Relaxed structures: Zn2GeTe4

Films of Zn2GeTe4 with (101) faces were cut to different thicknesses. Each has the bulk's composition, and bare surfaces. Indices refer to the conventional cell of the ordered crystal (I-42m). The in-plane lattice was held at the bulk's, and all atoms relaxed.

Zn2GeTe4 (I-42m), relaxed in HSE06:
{"group": "I-42m", "cell": {"a": 6.163, "c": 11.551}, "sites": [["Ge", "2a", 0, 0, 0], ["Te", "8i", 0.2454, 0.2454, 0.6172], ["Zn", "4d", 0, 0.5, 0.25]]}

The (101) surface of Zn2GeTe4 (I-42m), 5.3 Å film, relaxed in HSE06:
7
Lattice="6.1635 0 0 -3.0818 6.546 0 0 0 17.0559" pbc="T T F"
Te 4.572 3.081 6.475
Te 1.733 5.669 7.483
Zn -0.209 1.46 7.906
Ge 3.217 3.758 8.528
Zn -0.209 6.055 9.15
Te 1.733 1.847 9.573
Te -1.592 4.434 10.58

The (101) surface of Zn2GeTe4 (I-42m), 5.3 Å film, relaxed in PBEsol:
7
Lattice="6 0 0 -3 6.5032 0 0 0 17.0559" pbc="T T F"
Te 4.479 3.033 6.481
Te 1.665 5.642 7.418
Zn -0.204 1.416 7.94
Ge 3.122 3.733 8.528
Zn -0.204 6.05 9.116
Te 1.665 1.825 9.638
Te -1.521 4.434 10.575

The (101) surface of Zn2GeTe4 (I-42m), 5.3 Å film, relaxed in r2SCAN:
7
Lattice="6.1201 0 0 -3.0601 6.5525 0 0 0 17.0559" pbc="T T F"
Te 4.553 3.07 6.476
Te 1.713 5.688 7.474
Zn -0.213 1.451 7.917
Ge 3.195 3.762 8.528
Zn -0.213 6.073 9.139
Te 1.713 1.835 9.582
Te -1.567 4.453 10.58

The (101) surface of Zn2GeTe4 (I-42m), 10.6 Å film, relaxed in HSE06:
14
Lattice="6.1635 0 0 -3.0818 6.546 0 0 0 22.38" pbc="T T F"
Te 4.552 3.272 6.364
Zn -0.272 1.488 7.64
Te 1.552 5.738 7.634
Ge 3.169 3.848 8.42
Te 1.647 1.909 9.304
Zn 0.076 6.31 9.783
Te -1.479 4.297 10.495
Te 4.685 0.43 11.885
Zn 3.158 4.963 12.597
Te 1.647 2.819 13.076
Ge 3.169 0.879 13.96
Zn -0.272 3.239 14.74
Te -1.53 5.536 14.746
Te 4.552 1.455 16.016

The (101) surface of Zn2GeTe4 (I-42m), 10.6 Å film, relaxed in PBEsol:
14
Lattice="6 0 0 -3 6.5032 0 0 0 22.38" pbc="T T F"
Te 4.442 3.168 6.427
Te 1.466 5.622 7.639
Zn -0.279 1.373 7.7
Ge 3.085 3.753 8.5
Te 1.551 1.812 9.41
Zn 0.097 6.234 9.8
Te -1.362 4.211 10.567
Te 4.638 0.486 11.813
Zn 3.097 4.966 12.58
Te 1.551 2.884 12.97
Ge 3.085 0.944 13.88
Zn -0.279 3.323 14.68
Te -1.534 5.578 14.741
Te 4.442 1.529 15.953

The (101) surface of Zn2GeTe4 (I-42m), 10.6 Å film, relaxed in r2SCAN:
14
Lattice="6.1201 0 0 -3.0601 6.5525 0 0 0 22.38" pbc="T T F"
Te 4.525 3.234 6.38
Te 1.53 5.726 7.638
Zn -0.28 1.455 7.663
Ge 3.147 3.827 8.44
Te 1.622 1.869 9.321
Zn 0.082 6.303 9.787
Te -1.447 4.295 10.519
Te 4.673 0.437 11.861
Zn 3.143 4.982 12.593
Te 1.622 2.863 13.059
Ge 3.147 0.905 13.94
Zn -0.28 3.277 14.717
Te -1.53 5.558 14.742
Te 4.525 1.499 16

The (101) surface of Zn2GeTe4 (I-42m), 16.0 Å film, relaxed in HSE06:
21
Lattice="6.1635 0 0 -3.0818 6.546 0 0 0 27.7042" pbc="T T F"
Te 4.522 3.289 6.296
Zn -0.289 1.538 7.61
Te 1.53 5.789 7.582
Ge 3.147 3.891 8.35
Te 1.626 1.97 9.283
Zn 0.057 6.367 9.739
Te -1.497 4.335 10.414
Te 4.693 0.505 11.822
Zn 3.123 4.968 12.486
Te 1.557 2.908 13.121
Ge 3.125 0.97 13.852
Te -1.525 5.578 14.583
Zn 0.041 3.517 15.218
Te 4.693 1.434 15.883
Te 1.585 4.151 17.29
Zn 3.139 2.118 17.965
Te -1.455 6.515 18.422
Ge 0.065 4.594 19.354
Zn 5.874 0.401 20.094
Te 4.612 2.697 20.122
Te 1.44 5.196 21.408

The (101) surface of Zn2GeTe4 (I-42m), 16.0 Å film, relaxed in PBEsol:
21
Lattice="6 0 0 -3 6.5032 0 0 0 27.7042" pbc="T T F"
Te 4.417 3.194 6.394
Te 1.445 5.695 7.638
Zn -0.297 1.446 7.73
Ge 3.063 3.806 8.46
Te 1.535 1.894 9.442
Zn 0.067 6.296 9.804
Te -1.388 4.244 10.519
Te 4.635 0.514 11.815
Zn 3.041 4.916 12.503
Te 1.461 2.901 13.09
Ge 3.043 0.963 13.852
Te -1.539 5.529 14.614
Zn 0.041 3.513 15.201
Te 4.635 1.413 15.889
Te 1.612 4.186 17.185
Zn 3.067 2.134 17.9
Te 1.535 0.033 18.262
Ge 0.063 4.624 19.244
Zn 5.703 0.481 19.974
Te 4.445 2.735 20.066
Te 1.417 5.236 21.31

The (101) surface of Zn2GeTe4 (I-42m), 16.0 Å film, relaxed in r2SCAN:
21
Lattice="6.1201 0 0 -3.0601 6.5525 0 0 0 27.7042" pbc="T T F"
Te 4.498 3.244 6.318
Zn -0.297 1.496 7.641
Te 1.508 5.769 7.598
Ge 3.126 3.86 8.375
Te 1.602 1.923 9.308
Zn 0.061 6.35 9.755
Te -1.468 4.32 10.447
Te 4.678 0.49 11.814
Zn 3.102 4.963 12.491
Te 1.531 2.923 13.118
Ge 3.102 0.971 13.852
Te -1.529 5.571 14.586
Zn 0.042 3.531 15.214
Te 4.678 1.451 15.89
Te 1.592 4.173 17.257
Zn 3.121 2.144 17.949
Te 1.602 0.018 18.396
Ge 0.066 4.633 19.329
Zn 5.823 0.445 20.063
Te 4.568 2.724 20.106
Te 1.438 5.25 21.386

The (101) surface of Zn2GeTe4 (I-42m), 21.3 Å film, relaxed in HSE06:
28
Lattice="6.1635 0 0 -3.0818 6.546 0 0 0 33.0283" pbc="T T F"
Te 4.508 3.345 6.244
Te 1.519 5.843 7.518
Zn -0.302 1.594 7.556
Ge 3.133 3.947 8.297
Te 1.612 2.025 9.229
Zn 0.044 6.42 9.671
Te -1.51 4.393 10.36
Te 4.684 0.554 11.749
Zn 3.115 5.024 12.442
Te 1.543 2.968 13.069
Ge 3.117 1.025 13.775
Te -1.529 5.641 14.539
Zn 0.034 3.577 15.176
Te 4.686 1.475 15.801
Te 1.604 4.223 17.228
Zn 3.116 2.12 17.852
Te 1.553 0.056 18.49
Ge 0.035 4.672 19.253
Te 4.625 2.729 19.959
Zn 0.033 0.673 20.587
Te 1.603 5.143 21.28
Te 1.572 1.304 22.668
Zn 0.044 5.823 23.357
Te -1.469 3.672 23.799
Ge 0.051 1.75 24.732
Zn 2.779 4.103 25.472
Te 1.519 6.4 25.511
Te 1.427 2.352 26.784

The (101) surface of Zn2GeTe4 (I-42m), 21.3 Å film, relaxed in PBEsol:
28
Lattice="6 0 0 -3 6.5032 0 0 0 33.0283" pbc="T T F"
Te 4.404 3.262 6.396
Te 1.433 5.758 7.618
Zn -0.312 1.511 7.729
Ge 3.045 3.872 8.46
Te 1.52 1.958 9.444
Zn 0.053 6.357 9.782
Te -1.402 4.311 10.518
Te 4.631 0.569 11.785
Zn 3.034 4.982 12.518
Te 1.446 2.968 13.09
Ge 3.036 1.02 13.813
Te -1.539 5.602 14.629
Zn 0.026 3.57 15.21
Te 4.623 1.442 15.845
Te 1.623 4.218 17.183
Zn 3.026 2.09 17.818
Te 1.461 0.058 18.4
Ge 0.036 4.64 19.215
Te 4.446 2.692 19.939
Zn 0.034 0.678 20.511
Te 1.631 5.091 21.244
Te 1.598 1.349 22.51
Zn 0.053 5.806 23.246
Te -1.48 3.702 23.585
Ge 0.045 1.788 24.569
Zn 2.688 4.149 25.299
Te 1.433 6.405 25.41
Te 1.404 2.398 26.633

The (101) surface of Zn2GeTe4 (I-42m), 21.3 Å film, relaxed in r2SCAN:
28
Lattice="6.1201 0 0 -3.0601 6.5525 0 0 0 33.0283" pbc="T T F"
Te 4.487 3.318 6.274
Te 1.498 5.84 7.539
Zn -0.309 1.568 7.596
Ge 3.112 3.932 8.329
Te 1.59 1.993 9.262
Zn 0.048 6.416 9.693
Te -1.481 4.391 10.401
Te 4.67 0.544 11.75
Zn 3.092 5.022 12.456
Te 1.516 2.984 13.076
Ge 3.093 1.025 13.782
Te -1.533 5.634 14.553
Zn 0.03 3.585 15.182
Te 4.666 1.483 15.817
Te 1.606 4.22 17.212
Zn 3.09 2.118 17.846
Te 1.527 0.069 18.475
Ge 0.033 4.678 19.246
Te 4.576 2.719 19.952
Zn 0.032 0.68 20.572
Te 1.61 5.158 21.279
Te 1.58 1.312 22.627
Zn 0.048 5.84 23.335
Te -1.47 3.71 23.766
Ge 0.052 1.771 24.699
Zn 2.751 4.134 25.433
Te 1.498 6.416 25.489
Te 1.427 2.385 26.755
